Relaxed structures from a DFT study of these cases:
- dichlorobis(cyclopentadienyl)hafnium adsorbed on a full inhibitor layer of acetic acid (bound by AcOH + NH2* → C2H3O2* + NH3; 4.3 per nm²) on amorphous Si3N4 with 4.3 NH2 and 4.3 NH per nm²
- the reaction [C2H3O2]* + HfCp2Cl2 → Cl* + [C2H3O2]Hf(C5H5)2Cl (HfCp2Cl2 = dichlorobis(cyclopentadienyl)hafnium) at a full inhibitor layer of acetic acid (bound by AcOH + NH2* → C2H3O2* + NH3; 4.3 per nm²) on amorphous Si3N4 with 4.3 NH2 and 4.3 NH per nm²
- the reaction N-H* + HfCp2Cl2 → N-Hf(C5H5)2Cl* + HCl (HfCp2Cl2 = dichlorobis(cyclopentadienyl)hafnium) at a full inhibitor layer of acetic acid (bound by AcOH + NH2* → C2H3O2* + NH3; 4.3 per nm²) on amorphous Si3N4 with 4.3 NH2 and 4.3 NH per nm²
- dichlorobis(cyclopentadienyl)hafnium adsorbed on a full inhibitor layer of acetic acid (bound by AcOH + NH2* → C2H3O2* + NH3; 4.3 per nm²), less one molecule per cell, on amorphous Si3N4 with 4.3 NH2 and 4.3 NH per nm²
- the reaction [C2H3O2]* + HfCp2Cl2 → Cl* + [C2H3O2]Hf(C5H5)2Cl (HfCp2Cl2 = dichlorobis(cyclopentadienyl)hafnium) at a full inhibitor layer of acetic acid (bound by AcOH + NH2* → C2H3O2* + NH3; 4.3 per nm²), less one molecule per cell, on amorphous Si3N4 with 4.3 NH2 and 4.3 NH per nm²
- the reaction N-H* + HfCp2Cl2 → N-Hf(C5H5)2Cl* + HCl (HfCp2Cl2 = dichlorobis(cyclopentadienyl)hafnium) at a full inhibitor layer of acetic acid (bound by AcOH + NH2* → C2H3O2* + NH3; 4.3 per nm²), less one molecule per cell, on amorphous Si3N4 with 4.3 NH2 and 4.3 NH per nm²

They can include metastable forms and reference structures, such as a clean host or a free molecule. Learned potentials proposed many of the starting structures, and made any amorphous part.

A slab (C20Cl2H43HfN41O10Si31), relaxed in r2SCAN+rVV10 with the first 39 atoms held:
148
Lattice="10.7284 0 0 0.5929 10.8538 0 0 0 27.5" pbc="T T F"
H 2.188 4.547 6
H 5.754 2.33 6.18
H 10.494 4.261 6.169
H 3.997 7.335 6.398
H 6.981 8.052 6.417
H 3.483 2.948 6.589
H 6.258 10.457 6.727
H 5.228 4.859 6.786
Si 1.007 4.577 6.898
H 1.956 8.568 7.009
H 10.335 1.802 7.178
N 3.734 6.919 7.282
Si 5.192 1.868 7.478
N 3.711 2.662 7.536
N 8.811 6.255 7.483
H 2.967 10.382 7.474
N 5.474 0.144 7.553
H 8.732 0.884 7.605
H 11.187 8.916 7.608
N 0.959 6.191 7.706
Si 7.428 7.49 7.714
N 8.138 0.096 7.828
Si 4.791 5.75 7.882
Si 2.231 7.385 7.867
N 10.335 8.554 8.019
N 1.193 3.546 8.275
Si 10.277 6.88 8.401
N 3.258 10.443 8.433
Si 10.619 2.415 8.501
N 6.178 6.616 8.522
Si 6.697 0.455 8.707
N 6.376 2.136 8.839
Si 2.889 3.427 8.774
Si 9.291 9.658 8.783
Si 8.696 4.95 8.914
N 7.897 8.588 8.904
N 9.094 3.269 8.985
N 3.942 4.813 9.137
N 2.371 7.853 9.543
Si 2.261 0.793 9.616
N 0.539 1.148 9.578
Si 3.48 9.259 9.633
Si 7.49 3.039 9.84
N 9.797 5.962 9.792
N 7.272 4.747 9.886
N 3.082 2.263 9.986
N 4.976 8.627 9.994
Si 6.627 8.925 10.023
Si 6.416 6.202 10.214
N 7.107 10.53 10.343
N 9.648 10.521 10.306
Si 3.934 5.083 10.832
N 3.413 10.556 10.806
Si 10.522 0.261 10.904
Si 1.976 7.063 11.104
N 7.013 7.607 11.099
N 5.008 6.286 11.238
N 2.301 5.329 11.276
N 7.764 2.503 11.48
Si 10.033 5.748 11.459
Si 8.432 10.296 11.5
Si 3.666 2.452 11.598
N 4.666 3.79 11.636
Si 4.725 7.947 11.625
N 0.966 9.679 11.612
N 10.505 4.101 11.823
N 0.394 7.042 11.752
N 4.747 1.253 12.138
N 3.048 7.998 12.131
N 10.459 1.354 12.296
Si 9.416 2.757 12.276
Si 1.438 4.226 12.328
N 8.988 8.832 12.335
Si 4.369 10.711 12.258
Si 10.66 8.557 12.432
Si 6.433 1.703 12.495
N 2.212 2.687 12.542
N 8.726 6.024 12.526
Si 7.945 7.506 12.505
H 4.895 4.101 12.58
N 5.221 9.281 12.625
Si 2.15 9.36 12.838
N 7.299 0.289 12.858
Si 1.28 1.388 13.213
H 8.492 5.344 13.241
H 5.972 9.339 13.294
N 2.927 10.845 13.299
H 7.807 0.252 13.737
O 9.018 3.208 13.825
O 6.239 2.641 13.881
O 1.333 4.894 13.88
O 7.049 7.709 13.902
N 0.882 8.8 13.872
O 3.556 4.984 14.163
C 2.437 5.097 14.618
O 6.72 5.612 14.621
C 6.401 6.774 14.644
H 0.941 8.151 14.643
O 0.825 1.829 14.735
H 4.405 7.402 14.794
C 5.594 2.098 14.945
O 5.243 0.937 14.961
C 8.851 2.686 15.054
O 8.616 1.515 15.253
C 5.285 7.356 15.444
H 8.511 9.528 15.365
H 5.363 4.077 15.732
H 2.999 0.465 15.84
H 5.522 8.367 15.769
H 9.855 4.323 15.945
H 8.734 6.892 15.863
H 2.106 10.386 15.915
C 1.233 1.645 16.018
H 8.093 4.412 15.998
C 2.124 5.455 16.031
C 5.391 3.048 16.077
C 8.948 3.74 16.105
H 1.498 6.349 16.059
C 9.188 9.065 16.066
C 2.019 0.409 16.32
H 5.072 6.715 16.294
C 9.318 7.68 16.309
H 1.545 4.645 16.482
H 4.487 2.77 16.617
H 3.037 5.618 16.595
H 6.255 10.246 16.659
O 0.926 2.465 16.846
H 6.231 2.934 16.768
C 10.125 9.742 16.893
H 10.282 10.809 16.91
H 8.962 3.297 17.097
C 10.306 7.498 17.307
H 2.135 0.33 17.398
H 7.681 0.892 17.505
C 10.82 8.773 17.646
C 6.618 10.274 17.675
H 10.575 6.561 17.77
C 7.087 0.243 18.131
Cl 7.165 6.676 18.338
Hf 8.426 8.734 18.416
H 0.838 8.971 18.398
H 5.286 8.87 18.776
C 6.088 9.59 18.795
C 7.233 0.035 19.518
C 6.841 9.952 19.928
H 7.978 0.484 20.157
Cl 9.566 8.332 20.48
H 6.72 9.56 20.926

A slab (C20Cl2H43HfN41O10Si31), relaxed in r2SCAN+rVV10 with the first 39 atoms held:
148
Lattice="10.7284 0 0 0.5929 10.8538 0 0 0 27.5" pbc="T T F"
H 2.188 4.547 6
H 5.754 2.33 6.18
H 10.494 4.261 6.169
H 3.997 7.335 6.398
H 6.981 8.052 6.417
H 3.483 2.948 6.589
H 6.258 10.457 6.727
H 5.228 4.859 6.786
Si 1.007 4.577 6.898
H 1.956 8.568 7.009
H 10.335 1.802 7.178
N 3.734 6.919 7.282
Si 5.192 1.868 7.478
N 3.711 2.662 7.536
N 8.811 6.255 7.483
H 2.967 10.382 7.474
N 5.474 0.144 7.553
H 8.732 0.884 7.605
H 11.187 8.916 7.608
N 0.959 6.191 7.706
Si 7.428 7.49 7.714
N 8.138 0.096 7.828
Si 4.791 5.75 7.882
Si 2.231 7.385 7.867
N 10.335 8.554 8.019
N 1.193 3.546 8.275
Si 10.277 6.88 8.401
N 3.258 10.443 8.433
Si 10.619 2.415 8.501
N 6.178 6.616 8.522
Si 6.697 0.455 8.707
N 6.376 2.136 8.839
Si 2.889 3.427 8.774
Si 9.291 9.658 8.783
Si 8.696 4.95 8.914
N 7.897 8.588 8.904
N 9.094 3.269 8.985
N 3.942 4.813 9.137
N 2.371 7.853 9.543
Si 2.264 0.796 9.616
N 0.541 1.147 9.575
Si 3.481 9.259 9.631
Si 7.49 3.036 9.838
N 9.796 5.962 9.793
N 7.273 4.745 9.888
N 3.085 2.265 9.992
N 4.977 8.63 9.997
Si 6.631 8.924 10.027
Si 6.418 6.202 10.213
N 7.11 10.531 10.339
N 9.649 10.521 10.308
Si 3.932 5.087 10.833
N 3.419 10.558 10.803
Si 10.524 0.261 10.902
Si 1.969 7.064 11.105
N 7.03 7.597 11.087
N 5.008 6.29 11.237
N 2.3 5.332 11.281
N 7.765 2.487 11.473
Si 10.027 5.746 11.461
Si 8.434 10.303 11.501
Si 3.668 2.458 11.609
N 4.665 3.798 11.642
Si 4.713 7.947 11.621
N 0.966 9.675 11.605
N 10.502 4.098 11.816
N 0.387 7.043 11.753
N 3.042 7.996 12.135
N 4.749 1.264 12.166
N 10.472 1.352 12.293
Si 9.417 2.747 12.28
Si 1.431 4.228 12.331
N 8.979 8.838 12.347
Si 4.377 10.715 12.25
Si 10.654 8.559 12.433
Si 6.448 1.71 12.508
N 8.727 6.028 12.539
Si 7.936 7.506 12.507
N 2.214 2.694 12.55
H 4.9 4.109 12.584
N 5.247 9.29 12.592
Si 2.149 9.366 12.832
N 7.356 0.329 12.858
Si 1.285 1.389 13.212
H 8.487 5.342 13.245
N 2.933 10.844 13.293
H 5.845 9.267 13.403
O 9.021 3.21 13.817
H 8.103 10.833 13.792
O 6.251 2.673 13.878
O 1.304 4.885 13.887
O 7.009 7.707 13.883
N 0.881 8.813 13.869
O 3.52 4.956 14.224
O 6.682 5.622 14.635
C 6.372 6.787 14.642
O 0.814 1.816 14.736
C 2.392 5.055 14.66
H 0.979 8.206 14.67
H 4.351 7.335 14.795
O 5.444 0.92 15.027
C 5.708 2.103 14.976
C 8.875 2.767 15.085
H 9.774 9.782 15.303
O 8.616 1.623 15.363
C 5.245 7.379 15.427
H 3.221 0.868 15.644
H 5.44 8.417 15.688
H 5.397 4.075 15.757
H 9.949 4.421 15.848
H 9.903 7.126 15.76
H 8.194 4.592 15.876
C 1.263 1.675 16.01
C 9.123 9.215 15.953
H 2.58 10.532 15.985
C 5.495 3.052 16.109
C 9.017 3.895 16.052
C 2.05 5.349 16.082
H 1.374 6.202 16.152
C 9.197 7.816 16.198
C 2.341 0.673 16.256
H 5.057 6.779 16.314
H 1.528 4.49 16.511
H 4.626 2.733 16.682
H 2.95 5.557 16.654
C 8.067 9.733 16.729
H 7.753 10.764 16.74
H 6.369 2.986 16.763
O 0.766 2.351 16.875
H 9.016 3.533 17.076
C 8.205 7.481 17.135
H 2.603 0.694 17.311
Cl 1.316 8.59 17.45
C 7.522 8.671 17.494
H 8.037 6.504 17.559
H 9.099 1.193 17.721
H 6.709 8.744 18.202
Hf 9.826 9 18.336
C 9.221 0.602 18.617
H 0.693 0.408 18.75
C 10.453 0.182 19.164
H 7.127 0.239 19.31
C 8.186 0.088 19.448
Cl 9.746 7.114 19.816
C 10.782 10.239 20.298
C 9.379 10.196 20.484
H 0.786 9.728 20.903
H 8.862 9.649 21.256

A slab (C20Cl2H43HfN41O10Si31), relaxed in r2SCAN+rVV10 with the first 39 atoms held:
148
Lattice="10.7284 0 0 0.5929 10.8538 0 0 0 27.5" pbc="T T F"
H 2.188 4.547 6
H 5.754 2.33 6.18
H 10.494 4.261 6.169
H 3.997 7.335 6.398
H 6.981 8.052 6.417
H 3.483 2.948 6.589
H 6.258 10.457 6.727
H 5.228 4.859 6.786
Si 1.007 4.577 6.898
H 1.956 8.568 7.009
H 10.335 1.802 7.178
N 3.734 6.919 7.282
Si 5.192 1.868 7.478
N 3.711 2.662 7.536
N 8.811 6.255 7.483
H 2.967 10.382 7.474
N 5.474 0.144 7.553
H 8.732 0.884 7.605
H 11.187 8.916 7.608
N 0.959 6.191 7.706
Si 7.428 7.49 7.714
N 8.138 0.096 7.828
Si 4.791 5.75 7.882
Si 2.231 7.385 7.867
N 10.335 8.554 8.019
N 1.193 3.546 8.275
Si 10.277 6.88 8.401
N 3.258 10.443 8.433
Si 10.619 2.415 8.501
N 6.178 6.616 8.522
Si 6.697 0.455 8.707
N 6.376 2.136 8.839
Si 2.889 3.427 8.774
Si 9.291 9.658 8.783
Si 8.696 4.95 8.914
N 7.897 8.588 8.904
N 9.094 3.269 8.985
N 3.942 4.813 9.137
N 2.371 7.853 9.543
Si 2.262 0.794 9.618
N 0.539 1.146 9.579
Si 3.482 9.259 9.633
Si 7.49 3.039 9.837
N 9.797 5.961 9.79
N 7.27 4.745 9.883
N 3.083 2.263 9.99
N 4.976 8.627 10.007
Si 6.63 8.921 10.029
Si 6.419 6.201 10.213
N 7.106 10.529 10.343
N 9.646 10.511 10.313
Si 3.934 5.087 10.831
N 3.417 10.557 10.807
Si 10.519 0.258 10.906
Si 1.97 7.064 11.103
N 7.038 7.594 11.083
N 5.012 6.287 11.241
N 2.3 5.331 11.272
N 7.767 2.501 11.476
Si 10.032 5.744 11.453
Si 8.427 10.294 11.508
Si 3.667 2.454 11.606
N 4.661 3.795 11.641
Si 4.709 7.942 11.633
N 0.963 9.68 11.623
N 0.386 7.045 11.746
N 10.508 4.095 11.802
N 3.038 7.993 12.142
N 4.747 1.26 12.165
N 10.461 1.353 12.297
Si 9.418 2.759 12.266
Si 1.435 4.226 12.32
Si 4.377 10.709 12.256
Si 10.653 8.555 12.436
N 8.978 8.832 12.358
Si 6.442 1.713 12.505
N 2.214 2.692 12.548
N 8.724 6.01 12.521
Si 7.94 7.492 12.502
H 4.892 4.105 12.583
N 5.243 9.281 12.607
Si 2.144 9.36 12.85
N 7.315 0.306 12.858
Si 1.278 1.387 13.203
H 8.555 5.371 13.29
N 2.935 10.841 13.303
H 5.853 9.264 13.411
H 7.72 0.161 13.773
O 9.055 3.21 13.822
O 1.294 4.941 13.848
O 6.258 2.688 13.863
O 7.007 7.641 13.877
N 0.872 8.794 13.882
O 3.502 5.113 14.182
C 2.365 5.302 14.566
H 0.969 8.141 14.646
O 0.854 1.777 14.751
C 6.581 6.725 14.78
O 7.087 5.636 14.887
H 4.602 7.43 14.905
C 5.693 2.164 14.982
O 5.409 0.989 15.075
C 8.959 2.696 15.061
O 8.587 1.567 15.284
C 5.439 7.246 15.582
H 4.776 3.939 15.662
H 9.43 8.259 15.737
C 1.681 1.87 15.839
H 3.11 0.328 15.882
H 8.785 4.618 15.925
C 2.022 5.971 15.857
H 2.528 6.935 15.917
C 5.464 3.181 16.045
H 10.409 3.928 15.959
H 0.951 6.109 15.98
H 5.718 8.197 16.039
C 9.349 3.701 16.093
H 8.042 10.509 16.116
H 2.061 10.614 16.206
O 1.934 2.948 16.308
H 6.395 3.701 16.271
H 5.146 6.523 16.338
C 2.171 0.571 16.388
C 8.693 8.417 16.51
H 2.394 5.353 16.675
C 7.976 9.613 16.713
H 5.046 2.703 16.927
H 9.179 3.315 17.095
H 10.176 0.968 17.214
H 2.372 0.689 17.452
C 8.328 7.499 17.524
H 8.74 6.513 17.67
H 7.624 1.302 17.849
Cl 0.832 8.568 17.786
C 7.148 9.43 17.857
C 9.759 0.824 18.199
C 7.359 8.122 18.344
H 6.466 10.161 18.265
C 8.398 0.989 18.533
Hf 9.486 9.409 18.683
H 6.9 7.688 19.218
H 0.769 0.172 19.435
C 10.448 0.41 19.37
C 8.234 0.629 19.892
C 9.512 0.297 20.41
H 7.306 0.626 20.446
Cl 9.444 8.101 20.686
H 10.308 10.814 21.413

A slab (C10H33N41O10Si31), relaxed in r2SCAN+rVV10 with the first 39 atoms held:
125
Lattice="10.7284 0 0 0.5929 10.8538 0 0 0 25" pbc="T T F"
H 2.188 4.547 6
H 5.754 2.33 6.18
H 10.494 4.261 6.169
H 3.997 7.335 6.398
H 6.981 8.052 6.418
H 3.483 2.948 6.589
H 6.258 10.457 6.727
H 5.228 4.859 6.786
Si 1.007 4.577 6.898
H 1.956 8.568 7.009
H 10.335 1.802 7.179
N 3.734 6.919 7.282
Si 5.192 1.868 7.478
N 3.711 2.662 7.536
N 8.811 6.255 7.483
H 2.967 10.382 7.474
N 5.474 0.144 7.553
H 8.732 0.884 7.606
H 11.187 8.916 7.608
N 0.959 6.191 7.706
Si 7.428 7.49 7.714
N 8.138 0.096 7.828
Si 4.791 5.75 7.882
Si 2.231 7.385 7.867
N 10.335 8.554 8.019
N 1.193 3.546 8.275
Si 10.277 6.88 8.401
N 3.258 10.443 8.433
Si 10.619 2.415 8.501
N 6.178 6.616 8.522
Si 6.697 0.455 8.707
N 6.376 2.136 8.839
Si 2.889 3.427 8.774
Si 9.291 9.658 8.783
Si 8.696 4.95 8.914
N 7.897 8.588 8.904
N 9.094 3.269 8.985
N 3.942 4.813 9.137
N 2.371 7.853 9.543
Si 2.262 0.793 9.617
N 0.539 1.147 9.576
Si 3.483 9.259 9.634
Si 7.492 3.037 9.841
N 9.796 5.962 9.791
N 7.271 4.745 9.883
N 3.081 2.264 9.989
N 4.976 8.626 10.005
Si 6.629 8.922 10.026
Si 6.417 6.201 10.214
N 7.105 10.53 10.341
N 9.645 10.52 10.309
Si 3.933 5.087 10.83
N 3.417 10.557 10.807
Si 10.518 0.265 10.902
Si 1.974 7.065 11.101
N 7.024 7.6 11.095
N 5.01 6.287 11.24
N 2.301 5.332 11.273
N 7.769 2.501 11.481
Si 10.033 5.745 11.454
Si 8.426 10.297 11.505
Si 3.667 2.454 11.601
N 4.662 3.794 11.637
Si 4.719 7.943 11.636
N 0.964 9.686 11.617
N 0.39 7.044 11.745
N 10.509 4.102 11.822
N 3.041 7.998 12.134
N 4.746 1.257 12.153
N 10.464 1.358 12.291
Si 9.416 2.761 12.28
Si 1.44 4.231 12.326
N 8.985 8.832 12.338
Si 4.373 10.71 12.26
Si 10.657 8.559 12.424
Si 6.437 1.708 12.504
N 2.218 2.699 12.549
N 8.716 6.006 12.516
Si 7.949 7.496 12.501
H 4.904 4.102 12.577
N 5.225 9.279 12.627
Si 2.146 9.362 12.84
N 7.29 0.287 12.86
Si 1.279 1.394 13.199
H 8.611 5.405 13.327
H 5.929 9.307 13.348
N 2.929 10.846 13.301
H 7.753 0.204 13.759
O 9.066 3.178 13.85
O 6.261 2.685 13.856
O 1.315 4.947 13.859
O 7.035 7.661 13.89
N 0.877 8.785 13.873
O 3.522 5.196 14.182
C 2.379 5.332 14.57
H 0.981 8.074 14.582
O 0.853 1.791 14.741
C 6.745 6.821 14.906
O 5.269 1.043 15.046
C 5.638 2.191 14.966
C 8.977 2.564 15.054
O 7.332 5.783 15.087
H 4.746 7.458 15.113
O 8.614 1.424 15.195
H 4.845 4.029 15.63
C 5.63 7.353 15.746
H 2.853 0.12 15.922
C 1.631 1.82 15.862
C 2.026 5.957 15.887
C 5.473 3.226 16.024
H 10.394 3.807 16.004
H 0.952 6.083 16.003
H 2.539 6.914 15.982
H 8.734 4.378 16.126
H 5.891 8.346 16.117
C 9.362 3.488 16.161
O 1.974 2.873 16.334
H 6.438 3.675 16.257
H 1.747 10.624 16.251
C 1.958 0.481 16.436
H 5.419 6.673 16.567
H 2.392 5.299 16.675
H 5.016 2.784 16.904
H 9.268 2.982 17.119
H 2.176 0.583 17.496

A slab (C20Cl2H43HfN41O10Si31), relaxed in r2SCAN+rVV10 with the first 39 atoms held:
148
Lattice="10.7284 0 0 0.5929 10.8538 0 0 0 27.5" pbc="T T F"
H 2.188 4.547 6
H 5.754 2.33 6.18
H 10.494 4.261 6.169
H 3.997 7.335 6.398
H 6.981 8.052 6.417
H 3.483 2.948 6.589
H 6.258 10.457 6.727
H 5.228 4.859 6.786
Si 1.007 4.577 6.898
H 1.956 8.568 7.009
H 10.335 1.802 7.178
N 3.734 6.919 7.282
Si 5.192 1.868 7.478
N 3.711 2.662 7.536
N 8.811 6.255 7.483
H 2.967 10.382 7.474
N 5.474 0.144 7.553
H 8.732 0.884 7.605
H 11.187 8.916 7.608
N 0.959 6.191 7.706
Si 7.428 7.49 7.714
N 8.138 0.096 7.828
Si 4.791 5.75 7.882
Si 2.231 7.385 7.867
N 10.335 8.554 8.019
N 1.193 3.546 8.275
Si 10.277 6.88 8.401
N 3.258 10.443 8.433
Si 10.619 2.415 8.501
N 6.178 6.616 8.522
Si 6.697 0.455 8.707
N 6.376 2.136 8.839
Si 2.889 3.427 8.774
Si 9.291 9.658 8.783
Si 8.696 4.95 8.914
N 7.897 8.588 8.904
N 9.094 3.269 8.985
N 3.942 4.813 9.137
N 2.371 7.853 9.543
Si 2.263 0.8 9.613
N 0.54 1.143 9.575
Si 3.47 9.269 9.644
Si 7.485 3.038 9.84
N 9.814 5.955 9.798
N 7.271 4.746 9.887
N 3.102 2.261 9.977
N 4.967 8.65 10.023
Si 6.627 8.916 10.03
Si 6.409 6.202 10.207
N 7.114 10.525 10.331
N 9.66 10.488 10.306
Si 3.926 5.101 10.828
N 3.4 10.573 10.815
Si 10.527 0.241 10.905
Si 1.957 7.088 11.115
N 7.038 7.579 11.069
N 4.993 6.308 11.22
N 2.288 5.344 11.257
N 7.761 2.501 11.48
Si 10.048 5.758 11.473
Si 8.435 10.27 11.489
Si 3.702 2.443 11.583
N 4.661 3.81 11.64
Si 4.68 7.955 11.638
N 0.946 9.672 11.667
N 0.391 7.056 11.805
N 10.542 4.119 11.868
N 3.009 8.026 12.147
N 4.759 1.247 12.158
N 10.471 1.362 12.268
Si 9.424 2.753 12.272
Si 1.48 4.221 12.314
Si 4.367 10.7 12.264
N 8.944 8.8 12.352
Si 6.468 1.664 12.519
N 2.239 2.673 12.502
H 5.01 4.117 12.545
N 8.746 6.015 12.543
Si 7.901 7.466 12.505
Si 10.621 8.566 12.493
N 5.285 9.283 12.591
N 7.417 0.318 12.833
Si 2.098 9.348 12.937
H 8.403 5.251 13.111
Si 1.281 1.398 13.168
N 2.913 10.839 13.327
H 5.612 9.196 13.546
O 9.015 3.267 13.792
O 3.623 5.804 13.83
H 8.131 10.763 13.753
O 6.996 7.503 13.928
O 6.285 2.498 13.975
O 1.651 4.75 13.955
N 0.787 8.81 14.002
O 6.528 5.331 14.263
C 2.769 5.223 14.491
H 3.872 7.195 14.596
O 0.763 1.873 14.664
C 6.645 6.454 14.698
O 5.476 0.628 14.944
C 5.879 1.764 15.043
H 3.387 2.546 15.039
C 8.896 2.727 15.022
O 8.766 1.548 15.207
Cl 3.833 8.321 15.328
H 0.832 6.053 15.52
H 3.097 0.912 15.555
Cl 8.556 9.625 15.631
H 9.008 6.525 15.733
C 2.887 1.947 15.805
C 1.433 2.249 15.781
H 2.159 10.409 15.784
H 8.066 4.434 15.908
Hf 10.802 8.904 15.949
H 9.832 4.358 15.954
C 2.984 5.039 15.958
C 8.922 3.78 16.069
H 3.923 4.495 16.068
C 6.441 6.785 16.148
H 5.983 3.558 16.226
C 6.015 2.477 16.349
C 0.395 6.573 16.349
H 3.15 6.024 16.391
H 6.551 7.846 16.351
H 2.183 4.529 16.48
H 5.457 6.438 16.452
C 9.738 6.811 16.47
H 9.947 0.595 16.63
O 0.844 2.818 16.661
H 7.168 6.217 16.731
H 3.271 2.187 16.79
H 6.987 2.197 16.755
C 1.763 10.329 16.792
H 5.262 2.12 17.044
H 8.907 3.342 17.062
C 10.652 0.037 17.24
C 1.034 7.182 17.457
H 2.09 7.221 17.665
C 9.512 7.527 17.667
H 3.516 9.585 17.944
C 2.535 10.04 17.946
H 8.564 7.905 18.013
C 10.759 7.763 18.268
C 10.693 0.055 18.645
C 1.801 10.411 19.071
H 10.936 8.331 19.165
H 9.892 0.402 19.283
H 2.109 10.278 20.099

A slab (C20ClH42HfN41O10Si31), relaxed in r2SCAN+rVV10 with the first 39 atoms held:
146
Lattice="10.7284 0 0 0.5929 10.8538 0 0 0 27.5" pbc="T T F"
H 2.188 4.547 6
H 5.754 2.33 6.18
H 10.494 4.261 6.169
H 3.997 7.335 6.398
H 6.981 8.052 6.417
H 3.483 2.948 6.589
H 6.258 10.457 6.727
H 5.228 4.859 6.786
Si 1.007 4.577 6.898
H 1.956 8.568 7.009
H 10.335 1.802 7.178
N 3.734 6.919 7.282
Si 5.192 1.868 7.478
N 3.711 2.662 7.536
N 8.811 6.255 7.483
H 2.967 10.382 7.474
N 5.474 0.144 7.553
H 8.732 0.884 7.605
H 11.187 8.916 7.608
N 0.959 6.191 7.706
Si 7.428 7.49 7.714
N 8.138 0.096 7.828
Si 4.791 5.75 7.882
Si 2.231 7.385 7.867
N 10.335 8.554 8.019
N 1.193 3.546 8.275
Si 10.277 6.88 8.401
N 3.258 10.443 8.433
Si 10.619 2.415 8.501
N 6.178 6.616 8.522
Si 6.697 0.455 8.707
N 6.376 2.136 8.839
Si 2.889 3.427 8.774
Si 9.291 9.658 8.783
Si 8.696 4.95 8.914
N 7.897 8.588 8.904
N 9.094 3.269 8.985
N 3.942 4.813 9.137
N 2.371 7.853 9.543
Si 2.246 0.791 9.613
N 0.528 1.143 9.59
Si 3.463 9.268 9.646
N 9.809 5.961 9.798
Si 7.481 3.04 9.851
N 7.272 4.75 9.888
N 3.099 2.241 9.956
N 4.958 8.646 10.019
Si 6.613 8.927 10.013
Si 6.41 6.208 10.209
N 7.119 10.524 10.336
N 9.669 10.48 10.31
Si 3.946 5.088 10.825
N 3.368 10.565 10.826
Si 10.523 0.24 10.933
Si 1.965 7.081 11.117
N 7.01 7.612 11.079
N 2.301 5.342 11.221
N 5.003 6.301 11.227
Si 3.714 2.43 11.545
N 7.758 2.5 11.501
Si 10.043 5.754 11.469
Si 8.449 10.24 11.488
N 4.719 3.764 11.554
Si 4.693 7.952 11.653
N 0.927 9.675 11.725
N 0.398 7.035 11.815
N 10.55 4.127 11.872
N 4.748 1.229 12.153
N 3.013 8.015 12.17
N 10.463 1.379 12.297
Si 9.423 2.783 12.296
Si 1.501 4.235 12.29
Si 4.328 10.702 12.284
N 8.977 8.778 12.354
Si 6.456 1.638 12.513
N 2.252 2.682 12.47
H 4.994 4.063 12.488
N 8.687 5.983 12.494
Si 7.911 7.469 12.487
Si 10.643 8.529 12.548
N 5.18 9.276 12.667
N 7.356 0.25 12.829
Si 2.085 9.344 12.972
Si 1.285 1.435 13.172
H 8.457 5.266 13.172
N 2.296 0.003 13.349
H 5.99 9.384 13.257
O 3.903 5.297 13.652
O 9.01 3.358 13.81
H 8.255 10.833 13.758
O 1.708 4.863 13.87
O 6.985 7.666 13.85
O 6.284 2.435 14
N 0.83 8.734 14.059
C 2.916 5.22 14.346
O 0.828 2 14.665
H 3.42 2.73 14.754
H 8.901 6.605 14.783
C 6.396 6.928 14.808
O 5.417 0.543 14.881
O 6.565 5.74 14.921
C 5.851 1.664 15.034
C 8.871 2.744 15.008
O 8.84 1.547 15.102
H 0.627 5.814 15.139
H 4.632 8.031 15.133
H 2.506 10.566 15.523
H 3.243 1.284 15.712
C 2.992 2.343 15.681
C 1.518 2.521 15.703
C 9.428 6.678 15.711
C 5.544 7.788 15.687
C 2.982 5.522 15.807
Cl 8.712 9.805 15.818
C 10.752 6.249 15.909
H 2.734 6.577 15.944
H 6.048 8.733 15.895
H 7.97 4.396 15.992
C 8.785 3.691 16.146
H 4.011 5.366 16.124
Hf 10.826 8.666 16.078
H 9.712 4.25 16.194
H 5.95 3.379 16.335
C 6.002 2.293 16.377
H 2.288 4.924 16.388
C 1.974 10.282 16.414
H 10.399 0.852 16.501
H 3.416 2.849 16.54
O 0.927 3.07 16.598
H 5.291 7.259 16.602
H 6.986 1.996 16.737
C 0.219 0.031 16.931
C 8.917 7.117 16.95
H 5.267 1.872 17.055
H 8.671 3.14 17.074
H 7.938 7.528 17.129
H 3.135 8.503 17.095
C 2.288 9.161 17.222
C 0.353 6.471 17.263
H 1.288 6.243 17.747
C 9.936 7.008 17.904
C 11.143 10.146 18.075
C 1.342 9.105 18.27
H 10.271 10.345 18.679
H 9.866 7.305 18.939
H 1.321 8.376 19.063
